Relaxed structures from a DFT study of N2H4 adsorbed on hydroxylated hexagonal La2O3(0001), with 10.0 OH per nm²

They can include metastable forms and reference structures, such as a clean host or a free molecule. Learned potentials proposed many of the starting structures, and made any amorphous part.

A slab (H16La36N2O60), relaxed in r2SCAN+rVV10 with the first 45 atoms held:
114
Lattice="11.7859 0 0 -5.893 10.2069 0 0 0 29" pbc="T T F"
O 1.963 1.134 5
O 5.891 1.134 5
O 9.82 1.134 5
O -0.001 4.536 5
O 3.927 4.536 5
O 7.856 4.536 5
O -1.966 7.938 5
O 1.963 7.938 5
O 5.891 7.938 5
La -0.001 2.267 5.603
La 3.928 2.267 5.603
La 7.856 2.267 5.603
La -1.965 5.67 5.603
La 1.963 5.67 5.603
La 5.892 5.67 5.603
La -3.93 9.072 5.603
La -0.001 9.072 5.603
La 3.928 9.072 5.603
O 3.926 0 7.106
O 7.855 0 7.106
O 11.784 0 7.106
O 1.962 3.402 7.106
O 5.891 3.402 7.106
O 9.82 3.402 7.106
O -0.002 6.805 7.106
O 3.926 6.805 7.106
O 7.855 6.805 7.106
La 1.96 1.131 8.585
La 5.888 1.131 8.585
La 9.817 1.131 8.585
La -0.005 4.533 8.585
La 3.924 4.533 8.585
La 7.853 4.533 8.585
La -1.969 7.936 8.585
La 1.96 7.936 8.585
La 5.888 7.936 8.585
O -0.004 2.265 9.241
O 3.924 2.265 9.241
O 7.853 2.265 9.241
O -1.968 5.668 9.241
O 1.96 5.668 9.241
O 5.889 5.668 9.241
O -3.933 9.07 9.241
O -0.004 9.07 9.241
O 3.924 9.07 9.241
O 5.902 1.057 11.014
O 1.887 1.181 11.041
O 9.887 1.159 11.047
O 5.891 7.927 10.959
O 3.995 4.561 11.078
O 7.807 4.575 11.101
O -1.947 7.92 11.135
O 1.89 7.872 11.102
O -0.001 4.555 11.248
La 3.924 2.215 11.689
La 7.882 2.228 11.68
La -2.041 5.647 11.747
La 2.059 5.635 11.749
La 5.885 5.772 11.726
La -4.004 9.116 11.74
La 0.001 9.085 11.677
La 3.935 9.052 11.714
La -0.003 2.254 11.799
O 5.94 2.796 13.211
O 4.002 7.076 13.249
O 5.683 9.878 13.204
O 2.585 3.248 13.339
O 9.362 3.226 13.307
O -4.041 7.321 13.324
O 8.077 0.11 13.35
O 3.627 0.241 13.42
H 5.915 3.668 13.686
O -0.069 8.691 14.037
O -1.724 5.877 14.116
O 1.599 5.851 14.126
O 5.949 5.206 14.239
O 0.099 2.35 14.415
La 9.916 1.145 14.59
La 5.854 7.772 14.731
La 5.94 0.813 14.774
La 3.704 4.744 14.785
La 2.196 1.438 14.915
La 8.125 4.596 14.857
La -2.138 8.041 14.866
La 1.971 7.987 14.952
La -0.047 4.608 15.139
O 7.811 2.263 15.649
O 4.463 2.579 15.735
O 4.051 9.202 15.717
O -4.537 9.524 15.796
O 7.856 6.706 16.214
O 3.802 6.508 16.346
O -0.044 6.941 16.343
O -1.784 10.035 16.35
O 1.885 3.602 16.389
H 7.835 2.123 16.601
H -4.082 9.316 16.619
O 1.232 9.798 16.574
H 4.314 2.411 16.671
O -1.991 4.255 16.72
H 4.046 9.327 16.677
H 0.529 9.28 16.987
H 7.771 6.676 17.171
H 3.836 6.898 17.222
N 10.274 1.493 17.285
H 2.184 3.821 17.276
H -2.007 5.043 17.273
H -0.021 6.958 17.304
H -1.516 10.106 17.269
H 10.036 2.486 17.412
H -0.535 1.363 17.526
H 8.613 0.378 17.621
N 9.501 0.586 18.092
H 9.297 0.993 19

A slab (H16La36N2O60), relaxed in r2SCAN+rVV10 with the first 45 atoms held:
114
Lattice="11.7859 0 0 -5.893 10.2069 0 0 0 29" pbc="T T F"
O 1.963 1.134 5
O 5.891 1.134 5
O 9.82 1.134 5
O -0.001 4.536 5
O 3.927 4.536 5
O 7.856 4.536 5
O -1.966 7.938 5
O 1.963 7.938 5
O 5.891 7.938 5
La -0.001 2.267 5.603
La 3.928 2.267 5.603
La 7.856 2.267 5.603
La -1.965 5.67 5.603
La 1.963 5.67 5.603
La 5.892 5.67 5.603
La -3.93 9.072 5.603
La -0.001 9.072 5.603
La 3.928 9.072 5.603
O 3.926 0 7.106
O 7.855 0 7.106
O 11.784 0 7.106
O 1.962 3.402 7.106
O 5.891 3.402 7.106
O 9.82 3.402 7.106
O -0.002 6.805 7.106
O 3.926 6.805 7.106
O 7.855 6.805 7.106
La 1.96 1.131 8.585
La 5.888 1.131 8.585
La 9.817 1.131 8.585
La -0.005 4.533 8.585
La 3.924 4.533 8.585
La 7.853 4.533 8.585
La -1.969 7.936 8.585
La 1.96 7.936 8.585
La 5.888 7.936 8.585
O -0.004 2.265 9.241
O 3.924 2.265 9.241
O 7.853 2.265 9.241
O -1.968 5.668 9.241
O 1.96 5.668 9.241
O 5.889 5.668 9.241
O -3.933 9.07 9.241
O -0.004 9.07 9.241
O 3.924 9.07 9.241
O 5.875 1.054 11.011
O 1.887 1.152 11.047
O 9.888 1.182 11.045
O 5.893 7.936 10.962
O 3.98 4.569 11.11
O 7.782 4.563 11.078
O -1.902 7.87 11.109
O 1.943 7.913 11.143
O -0.017 4.563 11.237
La 3.896 2.216 11.687
La 7.845 2.213 11.69
La 2.034 5.636 11.73
La 5.896 5.782 11.737
La -3.938 9.052 11.729
La -0.008 9.084 11.674
La 3.993 9.113 11.741
La -0.003 2.266 11.781
La -2.077 5.636 11.767
O 5.819 2.765 13.246
O 2.431 3.202 13.316
O -4.011 7.094 13.269
O 4.069 7.315 13.325
O -5.687 9.856 13.27
O 3.677 0.134 13.366
O 8.178 0.205 13.397
O 9.133 3.24 13.362
H 5.881 3.652 13.688
O 0.036 8.702 14.022
O 1.722 5.842 14.083
O 5.863 5.186 14.24
O -1.627 5.818 14.156
O -0.131 2.376 14.313
La 1.843 1.161 14.599
La 5.836 0.793 14.808
La 3.675 4.576 14.837
La 8.074 4.711 14.841
La 5.937 7.788 14.757
La 2.11 8.003 14.833
La 9.605 1.408 14.879
La -1.959 7.965 14.992
La 0.059 4.604 15.152
O 3.946 2.221 15.723
O 7.368 2.517 15.773
O -3.998 9.251 15.809
O 4.594 9.564 15.961
O 3.934 6.7 16.163
O 0.108 6.88 16.289
O 1.808 9.943 16.345
O -1.795 3.494 16.437
O 7.965 6.516 16.36
H 3.889 9.399 16.603
O -1.069 9.664 16.598
H 7.51 2.242 16.685
H 3.81 2.333 16.67
O 2.036 4.192 16.675
H -4.167 9.413 16.75
H 1.152 9.808 17.04
H 3.965 6.724 17.123
H 0.02 7.354 17.122
H -1.792 10.093 17.064
N 0.881 1.615 17.221
H 0.062 2.227 17.191
H 1.986 4.969 17.243
H -3.856 6.923 17.229
H 9.625 3.69 17.304
H 5.799 10.126 17.431
H 1.609 2.163 17.67
N 0.616 0.416 17.979
H 0.195 0.651 18.875

A slab (H16La36N2O60), relaxed in r2SCAN+rVV10 with the first 45 atoms held:
114
Lattice="11.7859 0 0 -5.893 10.2069 0 0 0 29" pbc="T T F"
O 1.963 1.134 5
O 5.891 1.134 5
O 9.82 1.134 5
O -0.001 4.536 5
O 3.927 4.536 5
O 7.856 4.536 5
O -1.966 7.938 5
O 1.963 7.938 5
O 5.891 7.938 5
La -0.001 2.267 5.603
La 3.928 2.267 5.603
La 7.856 2.267 5.603
La -1.965 5.67 5.603
La 1.963 5.67 5.603
La 5.892 5.67 5.603
La -3.93 9.072 5.603
La -0.001 9.072 5.603
La 3.928 9.072 5.603
O 3.926 0 7.106
O 7.855 0 7.106
O 11.784 0 7.106
O 1.962 3.402 7.106
O 5.891 3.402 7.106
O 9.82 3.402 7.106
O -0.002 6.805 7.106
O 3.926 6.805 7.106
O 7.855 6.805 7.106
La 1.96 1.131 8.585
La 5.888 1.131 8.585
La 9.817 1.131 8.585
La -0.005 4.533 8.585
La 3.924 4.533 8.585
La 7.853 4.533 8.585
La -1.969 7.936 8.585
La 1.96 7.936 8.585
La 5.888 7.936 8.585
O -0.004 2.265 9.241
O 3.924 2.265 9.241
O 7.853 2.265 9.241
O -1.968 5.668 9.241
O 1.96 5.668 9.241
O 5.889 5.668 9.241
O -3.933 9.07 9.241
O -0.004 9.07 9.241
O 3.924 9.07 9.241
O 1.889 1.149 11.036
O 5.88 1.055 11.018
O 9.897 1.19 11.044
O 5.883 7.939 10.965
O 3.962 4.556 11.12
O 7.774 4.561 11.076
O -1.913 7.882 11.121
O 1.944 7.915 11.121
O 0.007 4.552 11.257
La 3.892 2.197 11.698
La 7.86 2.217 11.697
La -2.063 5.627 11.726
La 2.042 5.657 11.741
La 5.884 5.776 11.719
La -0.001 9.08 11.652
La 3.988 9.13 11.743
La 0.01 2.243 11.827
La -3.961 9.073 11.751
O 5.838 2.776 13.233
O 6.051 9.88 13.25
O -4.057 7.078 13.272
O 4.032 7.302 13.296
O 3.646 0.104 13.43
O 8.17 0.27 13.417
O 2.454 3.116 13.36
O 9.18 3.269 13.355
H 5.867 3.662 13.681
O 0.091 8.706 13.983
O 1.754 5.795 14.124
O -1.632 5.889 14.065
O 5.815 5.191 14.228
O -0.13 2.364 14.391
La 5.876 7.768 14.703
La 5.908 0.792 14.773
La 1.864 1.239 14.785
La 8.067 4.772 14.757
La 9.613 1.437 14.93
La 3.663 4.525 14.867
La -1.948 8.036 14.867
La 2.128 7.991 14.884
La -0.002 4.663 15.142
O 4.116 2.21 15.768
O 7.42 2.553 15.768
O -4.029 9.238 15.831
O 4.357 9.387 15.783
O 3.909 6.567 16.21
O 0.113 6.92 16.241
O 1.814 3.649 16.431
O -1.961 3.966 16.444
O 7.924 6.674 16.354
O 1.729 9.942 16.398
H -3.999 8.507 16.473
H 3.795 9.401 16.57
O -1.083 9.65 16.569
H 4.096 2.16 16.728
H 7.489 2.264 16.685
H -5.805 10.145 16.894
H 1.004 9.784 17.02
H -1.874 10.015 16.976
H -0.037 7.412 17.054
N 0.358 0.853 17.248
H 3.901 6.706 17.16
H 9.381 3.915 17.293
H 8.085 6.396 17.26
H -0.673 2.564 17.442
H 2.011 3.478 17.355
N -0.849 1.567 17.518
H 0.925 0.72 18.082
H 10.562 1.362 18.439

A slab (H16La36N2O60), relaxed in r2SCAN+rVV10 with the first 45 atoms held:
114
Lattice="11.7859 0 0 -5.893 10.2069 0 0 0 29" pbc="T T F"
O 1.963 1.134 5
O 5.891 1.134 5
O 9.82 1.134 5
O -0.001 4.536 5
O 3.927 4.536 5
O 7.856 4.536 5
O -1.966 7.938 5
O 1.963 7.938 5
O 5.891 7.938 5
La -0.001 2.267 5.603
La 3.928 2.267 5.603
La 7.856 2.267 5.603
La -1.965 5.67 5.603
La 1.963 5.67 5.603
La 5.892 5.67 5.603
La -3.93 9.072 5.603
La -0.001 9.072 5.603
La 3.928 9.072 5.603
O 3.926 0 7.106
O 7.855 0 7.106
O 11.784 0 7.106
O 1.962 3.402 7.106
O 5.891 3.402 7.106
O 9.82 3.402 7.106
O -0.002 6.805 7.106
O 3.926 6.805 7.106
O 7.855 6.805 7.106
La 1.96 1.131 8.585
La 5.888 1.131 8.585
La 9.817 1.131 8.585
La -0.005 4.533 8.585
La 3.924 4.533 8.585
La 7.853 4.533 8.585
La -1.969 7.936 8.585
La 1.96 7.936 8.585
La 5.888 7.936 8.585
O -0.004 2.265 9.241
O 3.924 2.265 9.241
O 7.853 2.265 9.241
O -1.968 5.668 9.241
O 1.96 5.668 9.241
O 5.889 5.668 9.241
O -3.933 9.07 9.241
O -0.004 9.07 9.241
O 3.924 9.07 9.241
O 1.885 1.143 11.045
O 5.869 1.065 11.009
O 9.893 1.191 11.043
O 5.892 7.929 10.967
O 3.969 4.572 11.124
O 7.774 4.567 11.067
O -1.893 7.866 11.118
O 1.947 7.92 11.133
O -0.006 4.55 11.234
La 3.886 2.214 11.692
La 7.844 2.219 11.695
La 2.026 5.649 11.736
La 5.895 5.772 11.735
La -3.934 9.045 11.724
La -0.002 9.095 11.664
La 3.991 9.126 11.736
La 0.004 2.259 11.801
La -2.07 5.617 11.757
O 5.793 2.788 13.243
O 2.417 3.16 13.34
O 9.142 3.28 13.342
O -3.99 7.075 13.289
O 4.055 7.347 13.328
O -5.671 9.849 13.254
O 3.682 0.107 13.373
O 8.179 0.262 13.389
H 5.89 3.663 13.701
O 0.082 8.722 14.001
O -1.569 5.828 14.122
O 1.743 5.827 14.094
O 5.858 5.213 14.254
O -0.129 2.349 14.374
La 1.835 1.118 14.632
La 5.91 7.807 14.728
La 5.833 0.814 14.82
La 3.679 4.553 14.842
La 8.095 4.766 14.841
La 9.558 1.457 14.906
La -1.918 7.984 14.901
La 2.12 8.005 14.856
La 0.058 4.595 15.17
O 7.284 2.584 15.733
O 3.904 2.212 15.753
O -3.986 9.23 15.822
O 4.628 9.619 15.924
O 3.947 6.716 16.166
O 0.164 6.901 16.274
O 1.818 9.997 16.31
O -1.996 3.686 16.358
O -3.759 6.674 16.406
H -3.971 8.55 16.515
H 4.002 9.417 16.63
O -1.076 9.648 16.569
H 3.733 2.328 16.694
H 7.499 2.473 16.665
O 2.059 4.273 16.723
H 0.11 0.542 17.014
H -1.855 10.052 16.963
H -1.553 3.333 17.143
H 4.011 6.714 17.124
H 0.005 7.411 17.075
H 1.219 9.892 17.059
N 0.849 1.213 17.245
H 2.028 5.127 17.171
H -3.599 6.365 17.303
H 1.522 0.721 17.827
H 0.961 3.11 17.79
N 0.281 2.352 17.915
H 0.173 2.167 18.909

A slab (H16La36N2O60), relaxed in r2SCAN+rVV10 with the first 45 atoms held:
114
Lattice="11.7859 0 0 -5.893 10.2069 0 0 0 29" pbc="T T F"
O 1.963 1.134 5
O 5.891 1.134 5
O 9.82 1.134 5
O -0.001 4.536 5
O 3.927 4.536 5
O 7.856 4.536 5
O -1.966 7.938 5
O 1.963 7.938 5
O 5.891 7.938 5
La -0.001 2.267 5.603
La 3.928 2.267 5.603
La 7.856 2.267 5.603
La -1.965 5.67 5.603
La 1.963 5.67 5.603
La 5.892 5.67 5.603
La -3.93 9.072 5.603
La -0.001 9.072 5.603
La 3.928 9.072 5.603
O 3.926 0 7.106
O 7.855 0 7.106
O 11.784 0 7.106
O 1.962 3.402 7.106
O 5.891 3.402 7.106
O 9.82 3.402 7.106
O -0.002 6.805 7.106
O 3.926 6.805 7.106
O 7.855 6.805 7.106
La 1.96 1.131 8.585
La 5.888 1.131 8.585
La 9.817 1.131 8.585
La -0.005 4.533 8.585
La 3.924 4.533 8.585
La 7.853 4.533 8.585
La -1.969 7.936 8.585
La 1.96 7.936 8.585
La 5.888 7.936 8.585
O -0.004 2.265 9.241
O 3.924 2.265 9.241
O 7.853 2.265 9.241
O -1.968 5.668 9.241
O 1.96 5.668 9.241
O 5.889 5.668 9.241
O -3.933 9.07 9.241
O -0.004 9.07 9.241
O 3.924 9.07 9.241
O 5.889 1.048 11.015
O 1.895 1.172 11.043
O 9.89 1.185 11.039
O 5.878 7.93 10.962
O 3.975 4.568 11.1
O 7.788 4.572 11.08
O -1.917 7.882 11.115
O 1.931 7.894 11.142
O -0.009 4.557 11.254
La 3.916 2.213 11.681
La 7.865 2.223 11.7
La 2.033 5.626 11.742
La 5.896 5.776 11.722
La -3.967 9.085 11.737
La -0.007 9.073 11.653
La 3.981 9.123 11.742
La -0.005 2.242 11.813
La -2.066 5.639 11.765
O 5.862 2.758 13.214
O 6.008 9.873 13.209
O 2.529 3.193 13.336
O -4.051 7.144 13.26
O 4.014 7.312 13.348
O 3.603 0.129 13.44
O 8.192 0.218 13.411
O 9.164 3.275 13.369
H 5.874 3.63 13.681
O 0.019 8.687 13.989
O 1.698 5.783 14.135
O 5.83 5.192 14.224
O -1.681 5.887 14.155
O -0.084 2.385 14.344
La 1.945 1.324 14.73
La 5.907 7.832 14.693
La 5.926 0.785 14.799
La 8.062 4.751 14.833
La 2.062 7.971 14.837
La 9.643 1.407 14.918
La 3.667 4.605 14.866
La -2.021 8.052 14.932
La -0.037 4.636 15.224
O 4.193 2.287 15.719
O 7.397 2.514 15.739
O -4.027 9.41 15.997
O 4.892 9.695 16.032
O 3.919 6.74 16.202
O 7.836 6.656 16.312
O 0.086 6.917 16.277
O 1.934 9.947 16.279
O -1.923 3.607 16.395
O 1.854 3.577 16.392
H -4.835 9.559 16.516
O -1.078 9.684 16.536
H 4.121 2.277 16.679
H 7.559 2.522 16.692
H 4.273 9.447 16.729
H 5.912 3.759 16.753
H -3.946 7.421 16.899
H -1.847 10.018 17.007
H -0.026 7.455 17.067
H 1.476 9.946 17.126
H 9.405 3.632 17.242
H 5.657 5.312 17.209
H 3.831 6.802 17.157
H 2.029 3.488 17.332
N 5.863 4.378 17.562
H 7.656 5.248 17.862
N 7.194 4.378 18.137
H 7.078 4.394 19.142
